Relaxed structures: P4/nmm BaZrN2(001) on F-43m GaAs(110)

4 cells of BaZrN2(001) on 3 of GaAs(110), with [110] along [001]; the film is strained by +1.8% and −4.0% in the plane and +1.7% along its normal. The learned potential PET-MAD placed the film on the substrate, for up to three pairs of terminations. DFT then relaxed up to 6 Å on each side of the interface, with the rest of the substrate held and the rest of the film rigid, and the same atoms of each slab alone.

The interface (36 As, 24 Ba, 36 Ga, 48 N and 24 Zr atoms), relaxed in r2SCAN+rVV10:
168
Lattice="0 5.6497 0 -11.9848 0 0 0 0 64" pbc="T T F"
As -7.998 1.229 7.566
As -4.003 1.229 7.566
As -0.008 1.229 7.566
Ga -9.995 2.421 8.236
Ga -6 2.421 8.236
Ga -2.005 2.421 8.236
Ga -7.991 0.015 9.72
Ga -3.996 0.015 9.72
Ga -0.001 0.015 9.72
As -9.99 4.246 9.82
As -5.995 4.246 9.82
As -2 4.246 9.82
As -7.991 1.387 11.786
As -3.996 1.387 11.786
As -0.001 1.387 11.786
Ga -9.987 2.811 11.817
Ga -5.992 2.811 11.817
Ga -1.998 2.811 11.817
Ga -7.99 0 13.799
Ga -3.995 0 13.799
Ga 0 0 13.799
As -9.987 4.237 13.799
As -5.992 4.237 13.799
As -1.997 4.237 13.799
As -7.99 1.412 15.796
As -3.995 1.412 15.796
As 0 1.412 15.796
Ga -9.987 2.825 15.796
Ga -5.992 2.825 15.796
Ga -1.997 2.825 15.796
Ga -7.99 0 17.794
Ga -3.995 0 17.794
Ga 0 0 17.794
As -9.987 4.237 17.794
As -5.992 4.237 17.794
As -1.997 4.237 17.794
As -7.99 1.412 19.791
As -3.995 1.412 19.791
As 0 1.412 19.791
Ga -9.987 2.825 19.791
Ga -5.992 2.825 19.791
Ga -1.997 2.825 19.791
Ga -7.99 0 21.789
Ga -3.995 0 21.789
Ga 0 0 21.789
As -9.987 4.237 21.789
As -5.992 4.237 21.789
As -1.997 4.237 21.789
As -7.99 1.412 23.786
As -3.995 1.412 23.786
As 0 1.412 23.786
Ga -9.987 2.825 23.786
Ga -5.992 2.825 23.786
Ga -1.997 2.825 23.786
As -9.986 4.223 25.805
As -5.99 4.214 25.81
As -1.998 4.215 25.809
Ga -7.982 5.636 25.774
Ga -3.994 5.631 25.759
Ga -0.005 5.636 25.773
As -7.974 1.42 27.779
As -3.993 1.409 27.758
As -0.013 1.42 27.777
Ga -9.985 2.828 27.833
Ga -5.976 2.86 27.876
Ga -2.011 2.862 27.875
Ga -11.983 5.236 29.332
Ga -7.986 5.238 29.34
Ga -3.99 5.2 29.269
As -9.985 4.04 29.978
As -5.989 4.079 30.04
As -1.992 4.077 30.042
Ba -6.907 2.261 33.048
Ba -0.931 2.261 33.054
Ba -3.931 5.02 33.106
Ba -9.954 5.055 33.214
N -4.16 2.213 33.549
N -7.135 5.07 33.547
N -10.177 2.202 33.576
N -1.126 5.069 33.553
Zr -10.087 2.226 35.544
Zr -4.09 2.223 35.526
Zr -7.077 5.062 35.525
Zr -1.091 5.062 35.532
N -11.586 0.818 36.328
N -8.587 0.813 36.312
N -5.591 0.82 36.32
N -2.597 0.815 36.313
N -11.586 3.644 36.309
N -8.586 3.649 36.295
N -5.591 3.64 36.298
N -2.597 3.646 36.291
Zr -7.089 2.233 37.034
Zr -1.099 2.233 37.037
Zr -10.082 5.054 37.043
Zr -4.092 5.053 37.037
N -7.09 2.23 39.042
N -1.098 2.23 39.042
N -10.086 5.055 39.042
N -4.094 5.055 39.042
Ba -10.086 2.232 39.255
Ba -4.094 2.232 39.255
Ba -7.09 5.056 39.255
Ba -1.098 5.056 39.255
Ba -7.092 2.231 41.819
Ba -1.099 2.231 41.819
Ba -10.088 5.056 41.819
Ba -4.095 5.056 41.819
N -10.088 2.228 42.031
N -4.096 2.228 42.031
N -7.092 5.053 42.031
N -1.099 5.053 42.031
Zr -10.088 2.229 44.032
Zr -4.096 2.229 44.032
Zr -7.092 5.053 44.032
Zr -1.1 5.053 44.032
N -11.587 0.818 44.786
N -8.59 0.817 44.787
N -5.594 0.818 44.786
N -2.597 0.817 44.787
N -11.586 3.641 44.787
N -8.59 3.642 44.786
N -5.593 3.641 44.787
N -2.598 3.642 44.786
Zr -7.092 2.23 45.542
Zr -1.1 2.23 45.542
Zr -10.088 5.055 45.542
Zr -4.096 5.055 45.542
N -7.09 2.23 47.543
N -1.098 2.23 47.543
N -10.086 5.055 47.543
N -4.094 5.055 47.543
Ba -10.086 2.232 47.755
Ba -4.094 2.232 47.755
Ba -7.09 5.056 47.755
Ba -1.098 5.056 47.755
Ba -7.092 2.231 50.32
Ba -1.099 2.231 50.32
Ba -10.088 5.056 50.32
Ba -4.095 5.056 50.32
N -10.088 2.228 50.532
N -4.096 2.228 50.532
N -7.092 5.053 50.532
N -1.099 5.053 50.532
Zr -10.088 2.227 52.531
Zr -4.095 2.227 52.531
Zr -7.091 5.052 52.531
Zr -1.099 5.052 52.531
N -11.585 0.812 53.27
N -8.588 0.813 53.27
N -5.592 0.812 53.27
N -2.596 0.813 53.27
N -11.584 3.638 53.27
N -8.588 3.637 53.27
N -5.592 3.638 53.27
N -2.596 3.637 53.27
Zr -7.09 2.227 54.029
Zr -1.097 2.227 54.029
Zr -10.086 5.052 54.029
Zr -4.094 5.052 54.029
N -7.091 2.219 56.012
N -1.099 2.219 56.012
N -10.087 5.044 56.012
N -4.095 5.044 56.012
Ba -10.075 2.231 56.408
Ba -4.083 2.231 56.408
Ba -7.079 5.056 56.408
Ba -1.087 5.056 56.408

The strained slab of P4/nmm BaZrN2(001) alone (24 Ba, 48 N and 24 Zr atoms), relaxed in r2SCAN+rVV10:
96
Lattice="0 5.6497 0 -11.9848 0 0 0 0 38.4" pbc="T T F"
Ba -6.923 2.232 7.678
Ba -0.93 2.232 7.678
Ba -9.918 5.056 7.679
Ba -3.926 5.056 7.679
N -10.143 2.234 7.984
N -4.151 2.234 7.983
N -7.147 5.059 7.984
N -1.155 5.059 7.984
Zr -10.075 2.233 9.967
Zr -4.082 2.233 9.967
Zr -7.078 5.058 9.967
Zr -1.086 5.058 9.967
N -11.579 0.824 10.722
N -8.583 0.818 10.722
N -5.586 0.824 10.723
N -2.59 0.818 10.722
N -11.579 3.643 10.722
N -8.583 3.649 10.722
N -5.586 3.643 10.722
N -2.59 3.649 10.722
Zr -7.086 2.234 11.471
Zr -1.093 2.234 11.471
Zr -10.082 5.059 11.471
Zr -4.09 5.059 11.471
N -7.089 2.233 13.468
N -1.097 2.233 13.468
N -10.085 5.058 13.468
N -4.093 5.058 13.468
Ba -10.085 2.235 13.68
Ba -4.093 2.235 13.68
Ba -7.089 5.06 13.68
Ba -1.097 5.06 13.68
Ba -7.091 2.235 16.245
Ba -1.098 2.235 16.245
Ba -10.087 5.059 16.245
Ba -4.094 5.059 16.245
N -10.087 2.232 16.457
N -4.095 2.232 16.457
N -7.091 5.057 16.457
N -1.099 5.057 16.457
Zr -10.087 2.232 18.458
Zr -4.095 2.232 18.458
Zr -7.091 5.057 18.458
Zr -1.099 5.057 18.458
N -11.586 0.821 19.212
N -8.589 0.82 19.213
N -5.593 0.821 19.212
N -2.596 0.82 19.213
N -11.585 3.645 19.213
N -8.589 3.646 19.212
N -5.592 3.645 19.213
N -2.597 3.646 19.212
Zr -7.091 2.233 19.968
Zr -1.099 2.233 19.968
Zr -10.087 5.058 19.968
Zr -4.095 5.058 19.968
N -7.089 2.233 21.968
N -1.097 2.233 21.968
N -10.085 5.058 21.968
N -4.093 5.058 21.968
Ba -10.085 2.235 22.181
Ba -4.093 2.235 22.181
Ba -7.089 5.06 22.181
Ba -1.097 5.06 22.181
Ba -7.091 2.235 24.745
Ba -1.098 2.235 24.745
Ba -10.087 5.059 24.745
Ba -4.094 5.059 24.745
N -10.087 2.232 24.957
N -4.095 2.232 24.957
N -7.091 5.057 24.957
N -1.099 5.057 24.957
Zr -10.087 2.231 26.956
Zr -4.094 2.231 26.956
Zr -7.09 5.056 26.956
Zr -1.098 5.056 26.956
N -11.584 0.816 27.696
N -8.587 0.817 27.695
N -5.591 0.816 27.696
N -2.595 0.817 27.695
N -11.584 3.641 27.695
N -8.587 3.641 27.696
N -5.591 3.641 27.695
N -2.595 3.641 27.696
Zr -7.089 2.23 28.454
Zr -1.096 2.23 28.454
Zr -10.085 5.055 28.454
Zr -4.093 5.055 28.454
N -7.09 2.223 30.438
N -1.097 2.223 30.438
N -10.086 5.047 30.438
N -4.094 5.047 30.438
Ba -10.074 2.235 30.833
Ba -4.082 2.235 30.833
Ba -7.078 5.059 30.833
Ba -1.086 5.059 30.833
